Relaxed structures: R-3m Bi4Se3(0001) on P213 CoSi(100)

6 cells of Bi4Se3(0001) on 5 of CoSi(100), with [1-210] along [010]; the film is strained by +2.4% and −1.5% in the plane and −0.5% along its normal. The learned potential PET-MAD placed the film on the substrate, for up to three pairs of terminations. DFT then relaxed up to 6 Å on each side of the interface, with the rest of the substrate held and the rest of the film rigid, and the same atoms of each slab alone.

The interface (24 Bi, 60 Co, 18 Se and 60 Si atoms), relaxed in r2SCAN+rVV10:
162
Lattice="4.3759 0 0 0 21.8794 0 0 0 38.4" pbc="T T F"
Si 2.671 2.561 6.517
Si 2.671 6.937 6.517
Si 2.671 11.313 6.517
Si 2.671 15.689 6.517
Si 2.671 20.065 6.517
Co 0.473 1.757 6.583
Co 0.473 6.132 6.583
Co 0.473 10.508 6.583
Co 0.473 14.884 6.583
Co 0.473 19.26 6.583
Si 0.418 3.941 7.159
Si 0.418 8.317 7.159
Si 0.418 12.693 7.159
Si 0.418 17.069 7.159
Si 0.418 21.444 7.159
Co 2.644 0.418 7.392
Co 2.644 4.793 7.392
Co 2.644 9.169 7.392
Co 2.644 13.545 7.392
Co 2.644 17.921 7.392
Si 3.968 1.772 8.659
Co 1.739 2.651 8.672
Si 3.968 6.148 8.659
Co 1.739 7.027 8.672
Si 3.968 10.524 8.659
Co 1.739 11.402 8.672
Si 3.968 14.9 8.659
Co 1.739 15.778 8.672
Si 3.968 19.276 8.659
Co 1.739 20.154 8.672
Si 1.769 0.405 9.473
Si 1.769 4.781 9.473
Si 1.769 9.157 9.473
Si 1.769 13.533 9.473
Si 1.769 17.909 9.473
Co 3.916 3.902 9.553
Co 3.916 8.278 9.553
Co 3.916 12.653 9.553
Co 3.916 17.029 9.553
Co 3.916 21.405 9.553
Co 0.455 1.722 10.805
Si 2.596 2.591 10.846
Co 0.455 6.098 10.805
Si 2.596 6.967 10.846
Co 0.455 10.474 10.805
Si 2.596 11.343 10.846
Co 0.455 14.849 10.805
Si 2.596 15.719 10.846
Co 0.455 19.225 10.805
Si 2.596 20.095 10.846
Co 2.644 0.456 11.706
Si 0.41 3.966 11.66
Co 2.644 4.832 11.706
Si 0.41 8.342 11.66
Co 2.644 9.207 11.706
Si 0.41 12.718 11.66
Co 2.644 13.583 11.706
Si 0.41 17.094 11.66
Co 2.644 17.959 11.706
Si 0.41 21.47 11.66
Si 3.966 1.778 13.028
Co 1.732 2.644 12.982
Si 3.966 6.154 13.028
Co 1.732 7.019 12.982
Si 3.966 10.53 13.028
Co 1.732 11.395 12.982
Si 3.966 14.906 13.028
Co 1.732 15.771 12.982
Si 3.966 19.282 13.028
Co 1.732 20.147 12.982
Si 1.777 0.407 13.831
Si 1.779 4.788 13.847
Si 1.776 13.529 13.848
Si 1.778 17.907 13.836
Co 3.925 3.921 13.892
Co 3.912 8.297 13.905
Si 1.774 9.161 13.858
Co 3.917 12.662 13.896
Co 3.924 17.044 13.883
Co 3.918 21.42 13.877
Co 0.467 1.72 15.154
Si 2.605 2.603 15.208
Co 0.449 6.103 15.168
Si 2.592 6.975 15.24
Co 0.454 10.462 15.194
Si 2.6 11.339 15.25
Co 0.456 14.844 15.171
Si 2.605 15.721 15.217
Co 0.453 19.223 15.159
Si 2.602 20.091 15.205
Co 2.634 0.452 16.049
Si 0.402 17.092 16.031
Co 2.642 17.958 16.046
Si 0.391 21.449 16.005
Si 0.392 3.982 16.053
Co 2.628 4.833 16.076
Si 0.377 8.342 16.076
Co 2.625 9.213 16.127
Si 0.382 12.712 16.056
Co 2.636 13.589 16.07
Co 1.715 2.627 17.319
Co 1.689 6.997 17.346
Co 1.721 15.771 17.327
Co 1.716 20.121 17.312
Si 3.98 1.782 17.402
Co 1.691 11.386 17.354
Si 3.929 6.141 17.513
Si 3.938 14.955 17.527
Si 3.938 19.305 17.496
Si 3.917 10.549 17.645
Si 1.633 0.375 18.124
Si 1.66 13.562 18.145
Co 3.828 3.916 18.211
Si 1.665 4.792 18.237
Co 3.839 12.788 18.247
Co 3.873 17.142 18.205
Si 1.7 17.928 18.164
Co 3.841 21.501 18.186
Co 3.826 8.31 18.256
Si 1.648 9.155 18.251
Bi 2.685 2.189 20.044
Bi 3.69 7.217 20.622
Bi 3.978 20.772 20.637
Bi 4.117 17.245 20.742
Bi 0.352 4.366 20.775
Bi 3.74 13.47 20.776
Bi 1.52 10.207 21.149
Bi 1.546 14.918 22.305
Bi 1.92 18.452 22.552
Bi 1.768 21.599 22.551
Bi 1.503 7.654 22.695
Bi 3.681 11.328 22.92
Se 3.631 1.424 25.371
Se 1.432 5.08 25.381
Se 3.634 8.747 25.354
Se 1.448 12.395 25.379
Se 3.624 16.031 25.361
Se 1.398 19.657 25.451
Bi 1.429 2.632 26.889
Bi 3.617 6.278 26.889
Bi 1.429 9.925 26.889
Bi 3.617 13.571 26.889
Bi 1.429 17.218 26.889
Bi 3.617 20.865 26.889
Se 1.435 0.155 28.699
Se 3.623 3.802 28.699
Se 1.435 7.448 28.699
Se 3.623 11.095 28.699
Se 1.435 14.742 28.699
Se 3.623 18.388 28.699
Bi 3.626 1.33 30.586
Bi 1.438 4.977 30.586
Bi 3.626 8.623 30.586
Bi 1.438 12.27 30.586
Bi 3.626 15.916 30.586
Bi 1.438 19.563 30.586
Se 1.439 2.522 32.036
Se 3.627 6.169 32.036
Se 1.439 9.816 32.036
Se 3.627 13.462 32.036
Se 1.439 17.109 32.036
Se 3.627 20.755 32.036

The strained slab of R-3m Bi4Se3(0001) alone (24 Bi and 18 Se atoms), relaxed in r2SCAN+rVV10:
42
Lattice="4.3759 0 0 0 21.8794 0 0 0 24" pbc="T T F"
Bi 1.411 2.669 6.546
Bi 3.599 6.316 6.546
Bi 1.411 9.962 6.546
Bi 3.599 13.609 6.546
Bi 1.411 17.255 6.546
Bi 3.599 20.902 6.546
Bi 1.411 0.208 8.257
Bi 3.599 3.855 8.257
Bi 1.411 7.502 8.257
Bi 3.599 11.148 8.257
Bi 1.411 14.795 8.257
Bi 3.599 18.441 8.257
Se 3.598 1.365 10.819
Se 1.41 5.011 10.819
Se 3.598 8.658 10.819
Se 1.41 12.305 10.819
Se 3.598 15.951 10.819
Se 1.41 19.598 10.819
Bi 1.408 2.554 12.325
Bi 3.596 6.2 12.325
Bi 1.408 9.847 12.325
Bi 3.596 13.494 12.325
Bi 1.408 17.14 12.325
Bi 3.596 20.787 12.325
Se 1.413 0.077 14.136
Se 3.601 3.724 14.136
Se 1.413 7.37 14.136
Se 3.601 11.017 14.136
Se 1.413 14.664 14.136
Se 3.601 18.31 14.136
Bi 3.604 1.252 16.023
Bi 1.416 4.899 16.023
Bi 3.604 8.546 16.023
Bi 1.416 12.192 16.023
Bi 3.604 15.839 16.023
Bi 1.416 19.485 16.023
Se 1.417 2.445 17.472
Se 3.605 6.091 17.472
Se 1.417 9.738 17.472
Se 3.605 13.384 17.472
Se 1.417 17.031 17.472
Se 3.605 20.677 17.472

The interface (24 Bi, 60 Co, 18 Se and 60 Si atoms), relaxed in r2SCAN+rVV10:
162
Lattice="4.3759 0 0 0 21.8794 0 0 0 38.4" pbc="T T F"
Si 2.671 2.561 6.716
Si 2.671 6.937 6.716
Si 2.671 11.313 6.716
Si 2.671 15.689 6.716
Si 2.671 20.065 6.716
Co 0.473 1.757 6.782
Co 0.473 6.132 6.782
Co 0.473 10.508 6.782
Co 0.473 14.884 6.782
Co 0.473 19.26 6.782
Si 0.418 3.941 7.359
Si 0.418 8.317 7.359
Si 0.418 12.693 7.359
Si 0.418 17.069 7.359
Si 0.418 21.444 7.359
Co 2.644 0.418 7.592
Co 2.644 4.793 7.592
Co 2.644 9.169 7.592
Co 2.644 13.545 7.592
Co 2.644 17.921 7.592
Si 3.968 1.772 8.858
Co 1.739 2.651 8.871
Si 3.968 6.148 8.858
Co 1.739 7.027 8.871
Si 3.968 10.524 8.858
Co 1.739 11.402 8.871
Si 3.968 14.9 8.858
Co 1.739 15.778 8.871
Si 3.968 19.276 8.858
Co 1.739 20.154 8.871
Si 1.769 0.405 9.673
Si 1.769 4.781 9.673
Si 1.769 9.157 9.673
Si 1.769 13.533 9.673
Si 1.769 17.909 9.673
Co 3.916 3.902 9.752
Co 3.916 8.278 9.752
Co 3.916 12.653 9.752
Co 3.916 17.029 9.752
Co 3.916 21.405 9.752
Co 0.455 1.722 11.004
Si 2.596 2.591 11.045
Co 0.455 6.098 11.004
Si 2.596 6.967 11.045
Co 0.455 10.474 11.004
Si 2.596 11.343 11.045
Co 0.455 14.849 11.004
Si 2.596 15.719 11.045
Co 0.455 19.225 11.004
Si 2.596 20.095 11.045
Co 2.644 0.456 11.905
Si 0.41 3.966 11.859
Co 2.644 4.832 11.905
Si 0.41 8.342 11.859
Co 2.644 9.207 11.905
Si 0.41 12.718 11.859
Co 2.644 13.583 11.905
Si 0.41 17.094 11.859
Co 2.644 17.959 11.905
Si 0.41 21.47 11.859
Si 3.966 1.778 13.227
Co 1.732 2.644 13.182
Si 3.966 6.154 13.227
Co 1.732 7.019 13.182
Si 3.966 10.53 13.227
Co 1.732 11.395 13.182
Si 3.966 14.906 13.227
Co 1.732 15.771 13.182
Si 3.966 19.282 13.227
Co 1.732 20.147 13.182
Si 1.771 0.403 14.045
Si 1.786 4.782 14.038
Si 1.775 9.158 14.036
Si 1.783 13.534 14.04
Co 3.933 3.918 14.085
Co 3.92 8.296 14.079
Co 3.928 12.666 14.084
Co 3.914 17.052 14.095
Si 1.772 17.915 14.056
Co 3.913 21.419 14.094
Co 0.46 1.722 15.374
Si 2.61 2.598 15.406
Co 0.46 6.096 15.36
Si 2.606 6.968 15.407
Co 0.458 10.462 15.37
Si 2.611 11.335 15.405
Co 0.454 14.841 15.363
Si 2.601 15.722 15.42
Co 0.438 19.219 15.394
Si 2.589 20.096 15.441
Si 0.421 3.98 16.24
Si 0.38 8.325 16.228
Si 0.418 12.707 16.233
Co 2.618 0.47 16.27
Co 2.677 4.835 16.253
Co 2.635 9.195 16.257
Co 2.669 13.568 16.252
Si 0.365 17.088 16.263
Co 2.622 17.963 16.309
Si 0.357 21.464 16.256
Co 1.739 2.661 17.518
Co 1.719 7.01 17.51
Co 1.736 11.377 17.504
Co 1.702 15.749 17.502
Co 1.683 20.147 17.544
Si 3.943 1.862 17.696
Si 3.956 6.202 17.712
Si 3.932 10.547 17.697
Si 3.965 14.885 17.692
Si 3.896 19.313 17.808
Si 1.607 0.455 18.33
Si 1.761 4.828 18.349
Si 1.627 9.179 18.318
Si 1.749 13.547 18.347
Co 3.809 8.376 18.44
Co 3.922 12.695 18.449
Si 1.618 17.913 18.409
Co 3.796 21.574 18.447
Co 3.92 4.039 18.452
Co 3.797 17.028 18.46
Se 0.391 12.085 20.611
Se 3.306 15.911 20.587
Se 3.342 0.467 20.692
Se 0.521 4.423 20.655
Se 3.211 8.267 20.715
Se 1.086 19.068 20.955
Bi 0.806 14.458 22.101
Bi 2.979 3.147 22.217
Bi 0.804 6.933 22.163
Bi 2.997 10.728 22.252
Bi 1.114 21.479 22.327
Bi 3.243 17.979 22.455
Se 3.121 5.678 23.949
Se 0.643 9.471 23.962
Se 3.196 13.219 24.002
Se 0.749 2.198 24.061
Se 1.022 16.738 24.174
Se 3.203 20.454 24.24
Bi 3.1 0.972 25.962
Bi 0.913 4.618 25.962
Bi 3.1 8.265 25.962
Bi 0.913 11.912 25.962
Bi 3.1 15.558 25.962
Bi 0.913 19.205 25.962
Se 3.103 3.448 27.452
Se 0.915 7.094 27.452
Se 3.103 10.741 27.452
Se 0.915 14.387 27.452
Se 3.103 18.034 27.452
Se 0.915 21.681 27.452
Bi 0.91 2.3 30.019
Bi 3.098 5.946 30.019
Bi 0.91 9.593 30.019
Bi 3.098 13.239 30.019
Bi 0.91 16.886 30.019
Bi 3.098 20.532 30.019
Bi 3.098 1.122 31.756
Bi 0.91 4.768 31.756
Bi 3.098 8.415 31.756
Bi 0.91 12.061 31.756
Bi 3.098 15.708 31.756
Bi 0.91 19.355 31.756

The strained slab of R-3m Bi4Se3(0001) alone (24 Bi and 18 Se atoms), relaxed in r2SCAN+rVV10:
42
Lattice="4.3759 0 0 0 21.8794 0 0 0 24" pbc="T T F"
Se 3.118 0.884 6.5
Se 0.93 4.53 6.5
Se 3.118 8.177 6.5
Se 0.93 11.823 6.5
Se 3.118 15.47 6.5
Se 0.93 19.117 6.5
Bi 3.117 3.325 7.959
Bi 0.929 6.972 7.959
Bi 3.117 10.618 7.959
Bi 0.929 14.265 7.959
Bi 3.117 17.911 7.959
Bi 0.929 21.558 7.959
Se 0.93 2.167 9.837
Se 3.118 5.813 9.837
Se 0.93 9.46 9.837
Se 3.118 13.106 9.837
Se 0.93 16.753 9.837
Se 3.118 20.4 9.837
Bi 3.115 0.959 11.679
Bi 0.927 4.606 11.679
Bi 3.115 8.252 11.679
Bi 0.927 11.899 11.679
Bi 3.115 15.545 11.679
Bi 0.927 19.192 11.679
Se 3.118 3.435 13.168
Se 0.93 7.082 13.168
Se 3.118 10.728 13.168
Se 0.93 14.375 13.168
Se 3.118 18.021 13.168
Se 0.93 21.668 13.168
Bi 0.925 2.287 15.736
Bi 3.113 5.933 15.736
Bi 0.925 9.58 15.736
Bi 3.113 13.226 15.736
Bi 0.925 16.873 15.736
Bi 3.113 20.52 15.736
Bi 3.113 1.109 17.473
Bi 0.925 4.756 17.473
Bi 3.113 8.402 17.473
Bi 0.925 12.049 17.473
Bi 3.113 15.695 17.473
Bi 0.925 19.342 17.473
